Relaxed crystal structures

BiAl3O6 (P-31m), relaxed in r2SCAN+rVV10:
{"group": "P-31m", "cell": {"a": 4.854, "c": 5.628}, "sites": [["Bi", "1a", 0, 0, 0], ["Al", "1b", 0, 0, 0.5], ["Al", "2d", "1/3", "2/3", 0.5], ["O", "6k", 0.3291, 0, 0.3219]]}

BiAl3O6 (P-3), relaxed in r2SCAN+rVV10:
{"group": "P-3", "cell": {"a": 4.842, "c": 11.165}, "sites": [["Bi", "2d", "1/3", "2/3", 0.3806], ["Al", "2d", "1/3", "2/3", 0.0253], ["Al", "2c", 0, 0, 0.1818], ["Al", "2d", "2/3", "1/3", 0.2059], ["O", "6g", 0.3576, 0.3324, 0.0969], ["O", "6g", 0.3244, 0.0296, 0.2884]]}

BiAl3O6 (Cmc21), relaxed in r2SCAN+rVV10:
{"group": "Cmc2_1", "cell": {"a": 5.724, "b": 30.949, "c": 7.912}, "sites": [["Bi", "4a", 0, 0.9801, 0.167], ["Bi", "4a", 0, 0.1459, 0.851], ["Bi", "4a", 0, 0.1039, 0.3534], ["Al", "8b", 0.2601, 0.0631, 0.0076], ["Al", "8b", 0.259, 0.1884, 0.5036], ["Al", "4a", 0, 0.5246, 0.3466], ["Al", "4a", 0, 0.6011, 0.6696], ["Al", "4a", 0, 0.6494, 0.1839], ["Al", "4a", 0, 0.2751, 0.3446], ["Al", "4a", 0, 0.7454, 0.1963], ["O", "4a", 0, 0.5626, 0.509], ["O", "4a", 0, 0.6968, 0.0488], ["O", "8b", 0.251, 0.0305, 0.2138], ["O", "8b", 0.2485, 0.0956, 0.8015], ["O", "8b", 0.2474, 0.153, 0.3084], ["O", "8b", 0.2479, 0.2793, 0.2152], ["O", "4a", 0, 0.4709, 0.4179], ["O", "4a", 0, 0.9725, 0.4366], ["O", "4a", 0, 0.6551, 0.6029], ["O", "4a", 0, 0.1535, 0.5815], ["O", "4a", 0, 0.5983, 0.0912], ["O", "4a", 0, 0.0974, 0.0805], ["O", "4a", 0, 0.2253, 0.4512], ["O", "4a", 0, 0.7192, 0.3985]]}

BiAl3O6 (Cmc21), relaxed in r2SCAN+rVV10:
{"group": "Cmc2_1", "cell": {"a": 5.717, "b": 31.818, "c": 7.715}, "sites": [["Bi", "4a", 0, 0.9785, 0.17], ["Bi", "4a", 0, 0.1482, 0.8368], ["Bi", "4a", 0, 0.1059, 0.3391], ["Al", "8b", 0.26, 0.0633, 0.0034], ["Al", "8b", 0.2523, 0.1901, 0.5044], ["Al", "4a", 0, 0.5222, 0.3534], ["Al", "4a", 0, 0.6043, 0.6532], ["Al", "4a", 0, 0.6484, 0.1559], ["Al", "4a", 0, 0.2689, 0.3491], ["Al", "4a", 0, 0.7369, 0.2346], ["O", "4a", 0, 0.5636, 0.5019], ["O", "4a", 0, 0.6994, 0.0476], ["O", "8b", 0.2509, 0.9887, 0.3741], ["O", "8b", 0.2483, 0.1372, 0.6328], ["O", "8b", 0.251, 0.1162, 0.1285], ["O", "8b", 0.2539, 0.239, 0.3683], ["O", "4a", 0, 0.5413, 0.1398], ["O", "4a", 0, 0.0455, 0.1423], ["O", "4a", 0, 0.5859, 0.8673], ["O", "4a", 0, 0.0814, 0.8617], ["O", "4a", 0, 0.6702, 0.364], ["O", "4a", 0, 0.1703, 0.3683], ["O", "4a", 0, 0.2928, 0.1487], ["O", "4a", 0, 0.7885, 0.141]]}

BiAl3O6 (C2/m), relaxed in r2SCAN+rVV10:
{"group": "C2/m", "cell": {"a": 22.272, "b": 5.716, "c": 10.989, "beta": 91.39}, "sites": [["Bi", "4i", 0.9558, 0, 0.754], ["Bi", "4i", 0.1265, 0, 0.9062], ["Bi", "4i", 0.1255, 0, 0.5791], ["Al", "4g", 0, 0.2591, 0], ["Al", "4h", 0, 0.2595, 0.5], ["Al", "4e", 0.25, 0.25, 0], ["Al", "4f", 0.25, 0.25, 0.5], ["Al", "4i", 0.5477, 0, 0.7561], ["Al", "4i", 0.6308, 0, 0.0796], ["Al", "4i", 0.6226, 0, 0.3997], ["Al", "4i", 0.2961, 0, 0.2519], ["Al", "4i", 0.7323, 0, 0.2707], ["O", "4i", 0.6252, 0, 0.7506], ["O", "4i", 0.6478, 0, 0.2431], ["O", "8j", 0.0184, 0.2503, 0.8316], ["O", "8j", 0.1653, 0.2497, 0.0231], ["O", "8j", 0.0839, 0.2527, 0.4531], ["O", "8j", 0.2734, 0.2547, 0.3331], ["O", "4i", 0.5128, 0, 0.6119], ["O", "4i", 0.0171, 0, 0.6057], ["O", "4i", 0.556, 0, 0.0283], ["O", "4i", 0.0534, 0, 0.0306], ["O", "4i", 0.6974, 0, 0.4539], ["O", "4i", 0.1979, 0, 0.4618], ["O", "4i", 0.2596, 0, 0.1108], ["O", "4i", 0.7584, 0, 0.1173]]}

BiAl3O6 (P-1), relaxed in r2SCAN+rVV10:
{"group": "P-1", "cell": {"a": 5.893, "b": 6.784, "c": 7.017, "alpha": 78.84, "beta": 103.3, "gamma": 70.93}, "sites": [["Bi", "2i", 0.1984, 0.8728, 0.8623], ["Al", "2i", 0.1807, 0.4061, 0.7512], ["Al", "2i", 0.681, 0.8182, 0.7591], ["Al", "2i", 0.6791, 0.2848, 0.5827], ["O", "2i", 0.2677, 0.9495, 0.1961], ["O", "2i", 0.366, 0.2909, 0.0094], ["O", "2i", 0.9838, 0.765, 0.299], ["O", "2i", 1.0355, 0.3374, 0.267], ["O", "2i", 0.3769, 0.8642, 0.5996], ["O", "2i", 0.3793, 0.4526, 0.6083]]}

BiAl3O6 (C2/c), relaxed in r2SCAN+rVV10:
{"group": "C2/c", "cell": {"a": 9.86, "b": 8.704, "c": 5.349, "beta": 104.86}, "sites": [["Bi", "4e", 0, 0.3096, 0.25], ["Al", "4e", 0, 0.9124, 0.25], ["Al", "8f", 0.2866, 0.0996, 0.2109], ["O", "8f", 0.1006, 0.0841, 0.119], ["O", "8f", 0.3718, 0.272, 0.3256], ["O", "8f", 0.3541, 0.0293, 0.9642]]}

LaAl3O6 (C2/c), relaxed in r2SCAN+rVV10:
{"group": "C2/c", "cell": {"a": 9.883, "b": 8.887, "c": 5.349, "beta": 105.92}, "sites": [["La", "4e", 0, 0.3158, 0.25], ["Al", "4e", 0, 0.9146, 0.25], ["Al", "8f", 0.2833, 0.1001, 0.1942], ["O", "8f", 0.0992, 0.0804, 0.1177], ["O", "8f", 0.367, 0.2711, 0.301], ["O", "8f", 0.3556, 0.0172, 0.965]]}

LaAl3O6 (Cmc21), relaxed in r2SCAN+rVV10:
{"group": "Cmc2_1", "cell": {"a": 5.709, "b": 30.792, "c": 8.05}, "sites": [["La", "4a", 0, 0.9745, 0.167], ["La", "4a", 0, 0.1505, 0.8472], ["La", "4a", 0, 0.0981, 0.3413], ["Al", "8b", 0.2585, 0.0624, -0.0019], ["Al", "8b", 0.2574, 0.1863, 0.4903], ["Al", "4a", 0, 0.5268, 0.3364], ["Al", "4a", 0, 0.5995, 0.6649], ["Al", "4a", 0, 0.6495, 0.1731], ["Al", "4a", 0, 0.2737, 0.3409], ["Al", "4a", 0, 0.7452, 0.1968], ["O", "4a", 0, 0.564, 0.4979], ["O", "4a", 0, 0.698, 0.0422], ["O", "8b", 0.2507, 0.0366, 0.2145], ["O", "8b", 0.244, 0.0889, 0.7804], ["O", "8b", 0.2531, 0.1543, 0.2955], ["O", "8b", 0.2534, 0.2811, 0.2188], ["O", "4a", 0, 0.4743, 0.4219], ["O", "4a", 0, 0.976, 0.4429], ["O", "4a", 0, 0.6541, 0.5977], ["O", "4a", 0, 0.1516, 0.5679], ["O", "4a", 0, 0.6014, 0.0587], ["O", "4a", 0, 0.0988, 0.0561], ["O", "4a", 0, 0.2243, 0.4475], ["O", "4a", 0, 0.7211, 0.4021]]}

BiAl3O6 (Pcca), relaxed in r2SCAN+rVV10:
{"group": "Pcca", "cell": {"a": 33.112, "b": 4.803, "c": 5.176}, "sites": [["Bi", "8f", 0.2032, 0.2354, 0.15], ["Al", "8f", 0.0209, 0.2499, 0.4692], ["Al", "8f", 0.0834, 0.2495, 0.1004], ["Al", "8f", 0.1247, 0.2572, 0.5349], ["O", "4c", 0, 0.5557, 0.25], ["O", "4d", 0.25, 0, 0.3624], ["O", "8f", 0.032, 0.0961, 0.1176], ["O", "8f", 0.0719, 0.4031, 0.4533], ["O", "8f", 0.1052, 0.0561, 0.8207], ["O", "8f", 0.1354, 0.4059, 0.1937], ["O", "8f", 0.1785, 0.146, 0.5425]]}

BiAl3O6 (P21/c), relaxed in r2SCAN+rVV10:
{"group": "P2_1/c", "cell": {"a": 33.344, "b": 4.788, "c": 5.174, "beta": 94.08}, "sites": [["Bi", "4e", 0.0484, 0.977, 0.2107], ["Bi", "4e", 0.1417, 0.9863, 0.8401], ["Al", "4e", 0.22, 0.0069, 0.2601], ["Al", "4e", 0.2612, 0.9994, 0.8449], ["Al", "4e", 0.3234, -0.0002, 0.2416], ["Al", "4e", 0.3652, 0, 0.8232], ["Al", "4e", 0.4271, 0.0002, 0.2199], ["Al", "4e", 0.4691, 0.0002, 0.8016], ["O", "4e", 0.0236, 0.9055, 0.8074], ["O", "4e", 0.0954, 0.7321, 0.0257], ["O", "4e", 0.1664, 0.8951, 0.2443], ["O", "4e", 0.2093, 0.1558, 0.914], ["O", "4e", 0.2395, 0.8062, 0.555], ["O", "4e", 0.2727, 0.1533, 0.2026], ["O", "4e", 0.3123, 0.8464, 0.8853], ["O", "4e", 0.3444, 0.3061, 0.0324], ["O", "4e", 0.376, 0.8465, 0.1792], ["O", "4e", 0.4163, 0.1531, 0.8638], ["O", "4e", 0.4481, 0.8063, 0.5108], ["O", "4e", 0.4799, 0.1531, 0.1579]]}
